Relaxed structures: RaTiO3

In RaTiO3, a fraction x of the Ti atoms was replaced by Zr. Every composition used one cell of 10 atoms with 2 of these sites, and the atoms and the lattice relaxed.

RaTiO3 (Pm-3m), relaxed in r2SCAN+D3(BJ):
{"group": "Pm-3m", "cell": {"a": 4.038}, "sites": [["O", "3c", 0, 0.5, 0.5], ["Ra", "1a", 0, 0, 0], ["Ti", "1b", 0.5, 0.5, 0.5]]}

Ra2ZrTiO6 (Fm-3m), relaxed in PBEsol:
{"group": "Fm-3m", "cell": {"a": 8.233}, "sites": [["O", "24e", 0, 0, 0.2428], ["Ra", "8c", 0.25, 0.25, 0.25], ["Ti", "4a", 0, 0, 0], ["Zr", "4b", 0, 0, 0.5]]}

Ra2ZrTiO6 (Fm-3m), relaxed in r2SCAN+D3(BJ):
{"group": "Fm-3m", "cell": {"a": 8.262}, "sites": [["O", "24e", 0, 0, 0.2427], ["Ra", "8c", 0.25, 0.25, 0.25], ["Ti", "4a", 0, 0, 0], ["Zr", "4b", 0, 0, 0.5]]}
